Relaxed structures from a DFT study of the step MoOCl4 → MoOCl3* + Cl* on bare Ru(0001)

They can include metastable forms, forms that only their symmetry keeps from distorting, and reference structures, such as a clean host or a free molecule. Many lattices were held, and may come from another functional. Learned potentials proposed many of the starting structures, and made any amorphous part.

A slab (4 Cl, 1 Mo, 1 O and 64 Ru atoms), relaxed in r2SCAN+rVV10 with the first 32 atoms held:
70
Lattice="10.788 0 0 -5.394 9.3427 0 0 0 19" pbc="T T F"
Ru 0 1.557 4.75
Ru 2.697 1.557 4.75
Ru 5.394 1.557 4.75
Ru 8.091 1.557 4.75
Ru -1.348 3.893 4.75
Ru 1.348 3.893 4.75
Ru 4.045 3.893 4.75
Ru 6.743 3.893 4.75
Ru -2.697 6.228 4.75
Ru 0 6.228 4.75
Ru 2.697 6.228 4.75
Ru 5.394 6.228 4.75
Ru -4.045 8.564 4.75
Ru -1.348 8.564 4.75
Ru 1.348 8.564 4.75
Ru 4.045 8.564 4.75
Ru 1.348 0.779 6.876
Ru 4.045 0.779 6.876
Ru 6.743 0.779 6.876
Ru 9.44 0.779 6.876
Ru 0 3.114 6.876
Ru 2.697 3.114 6.876
Ru 5.394 3.114 6.876
Ru 8.091 3.114 6.876
Ru -1.348 5.45 6.876
Ru 1.348 5.45 6.876
Ru 4.045 5.45 6.876
Ru 6.743 5.45 6.876
Ru -2.697 7.786 6.876
Ru 0 7.786 6.876
Ru 2.697 7.786 6.876
Ru 5.394 7.786 6.876
Ru 8.097 1.522 8.947
Ru 6.728 3.898 8.941
Ru 5.398 1.55 9.022
Ru 0.004 1.557 9.029
Ru 2.707 1.553 9.006
Ru -1.32 3.895 8.973
Ru 1.344 3.881 9.027
Ru 4.053 3.876 9.017
Ru -2.684 6.228 9.028
Ru -0.005 6.214 9.007
Ru 2.708 6.218 9.012
Ru 5.396 6.236 9.003
Ru -4.037 8.557 9.02
Ru -1.346 8.562 9.012
Ru 1.348 8.571 9.01
Ru 4.065 8.553 9.013
Ru 8.087 3.097 10.922
Ru 2.72 3.105 11.041
Ru 4.05 5.439 11.03
Ru 2.705 7.752 11.044
Ru 5.417 7.787 11.045
Ru 1.376 0.749 11.051
Ru 4.024 0.774 11.055
Ru 6.777 0.822 11.068
Ru 9.424 0.752 11.073
Ru 5.44 3.123 11.074
Ru -1.361 5.508 11.144
Ru 1.382 5.466 11.056
Ru 6.716 5.45 11.063
Ru -2.704 7.82 11.054
Ru 0.016 7.791 11.059
Ru 0.066 3.068 11.174
Cl 1.361 6.996 12.997
Mo -1.879 3.707 13.087
O -1.522 5.441 13.206
Cl 8.145 1.124 13.285
Cl 6.424 4.174 13.317
Cl 0.281 2.879 13.592

A slab (4 Cl, 1 Mo, 1 O and 64 Ru atoms), relaxed in rev-vdW-DF2 with the first 32 atoms held:
70
Lattice="10.788 0 0 -5.394 9.3427 0 0 0 19" pbc="T T F"
Ru 0 1.557 4.75
Ru 2.697 1.557 4.75
Ru 5.394 1.557 4.75
Ru 8.091 1.557 4.75
Ru -1.348 3.893 4.75
Ru 1.348 3.893 4.75
Ru 4.045 3.893 4.75
Ru 6.743 3.893 4.75
Ru -2.697 6.228 4.75
Ru 0 6.228 4.75
Ru 2.697 6.228 4.75
Ru 5.394 6.228 4.75
Ru -4.045 8.564 4.75
Ru -1.348 8.564 4.75
Ru 1.348 8.564 4.75
Ru 4.045 8.564 4.75
Ru 1.348 0.779 6.876
Ru 4.045 0.779 6.876
Ru 6.743 0.779 6.876
Ru 9.44 0.779 6.876
Ru 0 3.114 6.876
Ru 2.697 3.114 6.876
Ru 5.394 3.114 6.876
Ru 8.091 3.114 6.876
Ru -1.348 5.45 6.876
Ru 1.348 5.45 6.876
Ru 4.045 5.45 6.876
Ru 6.743 5.45 6.876
Ru -2.697 7.786 6.876
Ru 0 7.786 6.876
Ru 2.697 7.786 6.876
Ru 5.394 7.786 6.876
Ru 6.727 3.898 8.948
Ru 8.096 1.522 8.953
Ru 0.003 1.558 9.035
Ru 2.706 1.554 9.011
Ru 5.397 1.55 9.027
Ru -1.322 3.896 8.979
Ru 1.343 3.881 9.032
Ru 4.051 3.878 9.02
Ru -2.685 6.228 9.033
Ru -0.007 6.215 9.013
Ru 2.707 6.218 9.019
Ru 5.395 6.235 9.008
Ru -4.038 8.558 9.024
Ru -1.347 8.562 9.016
Ru 1.347 8.57 9.015
Ru 4.063 8.554 9.019
Ru 8.086 3.097 10.934
Ru 4.049 5.439 11.047
Ru 1.374 0.75 11.066
Ru 4.026 0.774 11.071
Ru 6.771 0.822 11.086
Ru 9.425 0.755 11.089
Ru 2.72 3.106 11.056
Ru 5.435 3.122 11.092
Ru 6.718 5.448 11.079
Ru 1.38 5.461 11.072
Ru -2.703 7.821 11.068
Ru 0.011 7.794 11.074
Ru 2.708 7.753 11.06
Ru 5.413 7.786 11.061
Ru 0.059 3.071 11.186
Ru -1.363 5.505 11.163
Cl 1.357 6.998 13.005
Mo -1.89 3.708 13.114
O -1.519 5.455 13.227
Cl 8.138 1.118 13.283
Cl 6.409 4.178 13.314
Cl 0.27 2.872 13.608

A slab (4 Cl, 1 Mo, 1 O and 64 Ru atoms), relaxed in PBEsol with the first 32 atoms held:
70
Lattice="10.788 0 0 -5.394 9.3427 0 0 0 19" pbc="T T F"
Ru 0 1.557 4.75
Ru 2.697 1.557 4.75
Ru 5.394 1.557 4.75
Ru 8.091 1.557 4.75
Ru -1.348 3.893 4.75
Ru 1.348 3.893 4.75
Ru 4.045 3.893 4.75
Ru 6.743 3.893 4.75
Ru -2.697 6.228 4.75
Ru 0 6.228 4.75
Ru 2.697 6.228 4.75
Ru 5.394 6.228 4.75
Ru -4.045 8.564 4.75
Ru -1.348 8.564 4.75
Ru 1.348 8.564 4.75
Ru 4.045 8.564 4.75
Ru 1.348 0.779 6.876
Ru 4.045 0.779 6.876
Ru 6.743 0.779 6.876
Ru 9.44 0.779 6.876
Ru 0 3.114 6.876
Ru 2.697 3.114 6.876
Ru 5.394 3.114 6.876
Ru 8.091 3.114 6.876
Ru -1.348 5.45 6.876
Ru 1.348 5.45 6.876
Ru 4.045 5.45 6.876
Ru 6.743 5.45 6.876
Ru -2.697 7.786 6.876
Ru 0 7.786 6.876
Ru 2.697 7.786 6.876
Ru 5.394 7.786 6.876
Ru 8.096 1.517 8.927
Ru 6.726 3.899 8.926
Ru 5.397 1.55 9
Ru 0.004 1.558 9.01
Ru 2.706 1.555 8.985
Ru -1.318 3.898 8.957
Ru 1.342 3.881 9.01
Ru 4.053 3.877 8.996
Ru -2.684 6.227 9.008
Ru -0.007 6.213 8.988
Ru 2.708 6.218 8.991
Ru 5.396 6.236 8.982
Ru -4.038 8.557 8.996
Ru -1.345 8.563 8.989
Ru 1.347 8.571 8.989
Ru 4.065 8.553 8.992
Ru 8.081 3.089 10.886
Ru 1.379 0.749 11.014
Ru 4.019 0.775 11.017
Ru 6.777 0.824 11.035
Ru 9.423 0.755 11.039
Ru 2.72 3.102 11.008
Ru 5.44 3.128 11.043
Ru 4.05 5.439 10.996
Ru 6.715 5.447 11.031
Ru 1.383 5.469 11.024
Ru -2.704 7.827 11.016
Ru 0.016 7.79 11.023
Ru 2.702 7.752 11.011
Ru 5.418 7.787 11.008
Ru 0.065 3.066 11.141
Ru -1.367 5.514 11.116
Cl 1.356 7.005 12.91
Mo -1.886 3.725 13.03
Cl 8.136 1.142 13.169
Cl 6.417 4.185 13.2
O -1.516 5.466 13.151
Cl 0.241 2.877 13.528
